Relaxed point defects in Mg2CdZnS4 (Pmn21)

Each is one defect in a periodic cell, named by the atoms that it adds and removes. Nearby atoms may have rearranged, and its site needn't be the most stable one. Unless it was free, the lattice is the bulk crystal's, which may come from another functional.

One interstitial Zn atom (Cd12Mg24S48Zn13, charge +2), relaxed in r2SCAN:
97
Lattice="8.0262 6.9065 -6.4935 -8.0262 6.9065 -6.4935 0 13.8131 6.4935" pbc="T T T"
S -0.009 12.725 -10.412
Zn -0.03 14.959 -9.761
Mg -2.01 11.514 -9.714
Mg 1.99 11.513 -9.74
S 0 8.161 -7.376
S -0.067 15.015 -7.411
S -0.019 21.973 -7.378
S -2.134 11.476 -7.27
S 2.127 11.498 -7.298
S -2.126 18.407 -7.291
S 2.118 18.406 -7.283
S -4.013 7.938 -7.151
S 4.013 7.939 -7.17
S -4.014 14.842 -7.166
S 4.015 14.894 -7.159
Mg 1.93 16.048 -6.638
Mg -6.004 9.172 -6.467
Mg -2.022 9.173 -6.469
Mg 2.017 9.191 -6.491
Mg 6.008 9.192 -6.489
Zn -4.014 12.609 -6.468
Cd -0.01 12.639 -6.519
Zn 4.017 12.626 -6.517
Mg -2.039 16.092 -6.507
Cd -0.019 19.581 -6.491
Cd 0.015 26.517 -6.457
Zn 4.008 17.154 -4.627
S 4.016 12.467 -4.169
S 4.009 19.409 -4.153
S -4.012 5.625 -4.123
S 4.011 5.638 -4.125
S 1.906 9.184 -4.055
S 6.12 9.185 -4.053
S -4.013 12.555 -4.12
S -6.145 16.137 -4.053
S -1.882 16.134 -4.054
S 2.012 16.178 -4.106
S 6.007 16.18 -4.107
S -4.016 19.451 -4.123
S 1.877 23.002 -4.054
S -6.144 9.186 -4.016
S -1.882 9.186 -4.017
S -1.916 23.025 -4.026
S 0.007 5.82 -3.919
S 0.018 12.729 -3.947
S -0.06 19.699 -3.946
Cd -4.012 8.006 -3.259
Zn 0.03 8.053 -3.265
Mg -6.026 11.498 -3.257
Mg -1.998 11.498 -3.26
Cd -4.014 14.937 -3.27
Mg -1.989 4.605 -3.245
Mg 2.006 4.605 -3.22
Cd 4.013 8.006 -3.228
Mg 1.993 11.466 -3.239
Mg 6.037 11.468 -3.236
Zn -0.187 14.869 -3.165
Mg -6.015 18.44 -3.211
Mg -2.017 18.438 -3.212
Cd -4.02 21.829 -3.207
Zn -0.036 21.928 -3.212
Cd 4.009 22.004 -3.179
Cd 4.013 14.669 -3.075
Mg 1.861 18.522 -3.149
Mg 6.155 18.522 -3.15
S -0.002 1.254 -0.878
S 0.067 8.111 -0.916
S 0.018 15.068 -0.891
S -2.12 4.594 -0.802
S 2.133 4.568 -0.777
S -2.11 11.502 -0.793
S 2.129 11.5 -0.801
S -5.914 18.408 -0.78
S -2.116 18.41 -0.779
S 2.111 18.416 -0.763
S 5.916 18.416 -0.763
S -4.014 14.888 -0.704
S 4.011 14.86 -0.613
Mg -1.928 9.147 -0.141
Zn -4.008 12.675 -0.092
Cd 0.015 5.737 -0.02
Mg 2.04 9.187 -0.012
Zn 4.014 12.601 0.045
Cd 0.025 12.679 0.001
Mg -6.016 16.111 0.002
Mg -2.011 16.11 -0.001
Mg 2.015 16.117 0.041
Mg 6.007 16.117 0.04
Zn -4.016 19.522 0.032
Zn 4.014 19.526 0.045
Cd -0.016 19.611 0.035
S -1.882 16.093 2.439
S 0.051 12.788 2.547
S 1.901 16.115 2.469
S -0.014 5.83 2.552
Zn 0.192 7.969 3.339
Zn 0.023 15.013 3.288

One Cd vacancy (Cd11Mg24S48Zn12, charge -2), relaxed in r2SCAN:
95
Lattice="8.0262 6.9065 -6.4935 -8.0262 6.9065 -6.4935 0 13.8131 6.4935" pbc="T T T"
S -0.003 12.75 -10.421
Mg -2.011 11.526 -9.728
Mg 2.004 11.524 -9.73
Zn -0.007 15.004 -9.727
S -0.003 8.15 -7.407
S 0 15.075 -7.376
S 0 22.003 -7.37
S -2.098 11.508 -7.289
S 2.092 11.508 -7.292
S -2.137 18.401 -7.311
S 2.135 18.402 -7.315
S -4.024 7.948 -7.17
S 4.017 7.948 -7.169
S -4.011 14.846 -7.167
S 4.005 14.847 -7.169
Cd 0 19.588 -6.594
Mg -2.024 9.196 -6.503
Mg 2.017 9.197 -6.501
Mg -6.015 9.271 -6.503
Mg 6.009 9.27 -6.505
Zn -4.086 12.564 -6.515
Zn 4.079 12.566 -6.515
Cd -0.002 12.693 -6.474
Mg -2.035 16.097 -6.504
Mg 2.031 16.099 -6.503
Cd -0.002 26.517 -6.485
S -4 5.633 -4.136
S 3.994 5.633 -4.139
S -1.899 9.198 -4.063
S 1.886 9.193 -4.061
S -3.999 12.538 -4.139
S 3.993 12.536 -4.139
S -1.895 16.111 -4.05
S -4.017 19.47 -4.138
S 4.014 19.472 -4.14
S -0.004 5.848 -3.954
S -6.133 9.193 -4.041
S 6.12 9.195 -4.042
S -6.138 16.114 -4.044
S 1.889 16.11 -4.049
S 6.133 16.116 -4.043
S -0.001 19.666 -3.989
S -1.908 23.025 -4.048
S 1.901 23.022 -4.047
S -0.002 12.745 -3.909
Mg -6.082 11.549 -3.31
Mg 6.077 11.549 -3.306
Cd -4.032 14.911 -3.274
Cd 4.027 14.91 -3.274
Mg -6.032 18.412 -3.254
Mg -1.989 18.43 -3.274
Mg 1.987 18.43 -3.274
Mg 6.027 18.413 -3.253
Zn -0.005 21.897 -3.253
Cd -4.013 8.024 -3.23
Cd 4.002 8.022 -3.229
Mg -2.005 11.494 -3.231
Mg 1.999 11.49 -3.234
Zn -0.002 14.986 -3.225
Cd -4.039 21.854 -3.227
Cd 4.033 21.855 -3.227
Mg -1.976 4.63 -3.143
Mg 1.969 4.632 -3.141
Zn -0.011 8.081 -3.137
S -0.002 1.253 -0.885
S -0.004 8.075 -0.88
S 0 15.048 -0.88
S -2.088 4.614 -0.765
S 2.078 4.615 -0.763
S -2.128 11.47 -0.78
S 2.126 11.469 -0.783
S -5.907 18.415 -0.801
S -2.116 18.407 -0.828
S 2.112 18.407 -0.828
S 5.906 18.413 -0.799
S -4.011 14.861 -0.694
S 4.007 14.86 -0.696
Mg -1.951 9.103 -0.02
Mg 1.944 9.102 -0.022
Zn -4.011 12.613 0.003
Cd -0.001 12.643 -0.009
Zn 4.008 12.613 0.005
Mg -6.002 16.103 -0.001
Mg -2.017 16.103 -0.003
Mg 2.016 16.104 0
Mg 6 16.1 -0.002
Zn -4.005 19.53 0.02
Zn 4.004 19.528 0.018
Cd -0.002 19.591 0.02
S -1.888 16.129 2.44
S 1.881 16.129 2.444
S -0.003 5.848 2.565
S -0.002 12.752 2.559
Zn -0.003 8.003 3.239
Zn -0.003 14.995 3.273

One Zn vacancy (Cd12Mg24S48Zn11, charge -2), relaxed in r2SCAN:
95
Lattice="8.0262 6.9065 -6.4935 -8.0262 6.9065 -6.4935 0 13.8131 6.4935" pbc="T T T"
S 0.002 12.725 -10.392
Mg -1.94 11.533 -9.746
Mg 1.946 11.535 -9.745
S 0.004 8.173 -7.379
S -0.001 15.094 -7.387
S 0.002 21.976 -7.374
S -2.114 11.497 -7.278
S 2.122 11.495 -7.277
S -2.129 18.411 -7.29
S 2.129 18.411 -7.29
S -4.011 7.95 -7.179
S 4.019 7.954 -7.177
S -4.011 14.864 -7.177
S 4.013 14.866 -7.176
Mg -2.026 9.203 -6.472
Mg 2.032 9.202 -6.471
Zn -4.006 12.624 -6.485
Zn 4.01 12.628 -6.483
Cd 0.004 12.79 -6.544
Mg -1.962 16.064 -6.513
Mg 1.962 16.065 -6.518
Cd 0 19.573 -6.51
Mg -6.008 9.198 -6.415
Mg 6.021 9.197 -6.418
Cd 0.001 26.527 -6.36
S -4.012 5.637 -4.126
S 4.022 5.642 -4.129
S 6.135 9.227 -4.054
S -4.005 12.578 -4.132
S 4.011 12.573 -4.13
S -4.023 19.459 -4.143
S 4.027 19.457 -4.141
S -6.125 9.218 -4.046
S -1.887 9.189 -4.028
S 1.899 9.188 -4.027
S -6.14 16.121 -4.047
S -1.902 16.134 -4.035
S 1.905 16.134 -4.038
S 6.137 16.125 -4.049
S -1.906 22.999 -4.041
S 1.914 22.999 -4.037
S 0.005 5.842 -3.928
S 0.002 12.751 -3.93
S 0 19.661 -3.936
Cd -4.099 8.063 -3.267
Cd 4.117 8.068 -3.268
Mg -6.016 11.453 -3.272
Mg -1.993 11.511 -3.27
Mg 1.997 11.51 -3.271
Mg 6.023 11.454 -3.271
Cd 4.012 14.942 -3.251
Zn 0.001 14.997 -3.269
Mg 2.001 18.434 -3.251
Mg -2.002 4.618 -3.241
Mg 2.012 4.617 -3.244
Zn 0.005 8.087 -3.222
Cd -4.013 14.943 -3.248
Mg -6.036 18.427 -3.238
Mg -2 18.435 -3.247
Mg 6.042 18.43 -3.238
Cd -4.024 21.842 -3.232
Cd 4.028 21.839 -3.23
Zn 0.004 21.904 -3.232
S 0.007 1.25 -0.895
S 0.003 8.153 -0.875
S 0.003 15.073 -0.907
S -2.117 4.598 -0.804
S 2.118 4.6 -0.808
S -2.118 11.503 -0.809
S 2.121 11.502 -0.812
S -5.914 18.419 -0.804
S -2.11 18.421 -0.797
S 2.118 18.419 -0.802
S 5.915 18.42 -0.803
S -4.013 14.871 -0.681
S 4.016 14.873 -0.685
Cd 0.001 5.762 0.029
Mg -2.028 9.185 -0.008
Mg 2.032 9.185 -0.007
Zn -4.019 12.621 0.005
Zn 4.02 12.624 0.002
Cd 0.002 12.688 -0.02
Mg -6.009 16.119 0.013
Mg -2.014 16.107 -0.01
Mg 2.018 16.107 -0.007
Mg 6.013 16.119 0.01
Zn -4.022 19.53 0.035
Zn 4.024 19.534 0.032
Cd 0.004 19.611 0.011
S -1.89 16.119 2.433
S 1.885 16.114 2.438
S 0.003 12.758 2.541
S 0.003 5.851 2.585
Zn -0.002 8.077 3.268
Zn -0.005 14.993 3.284
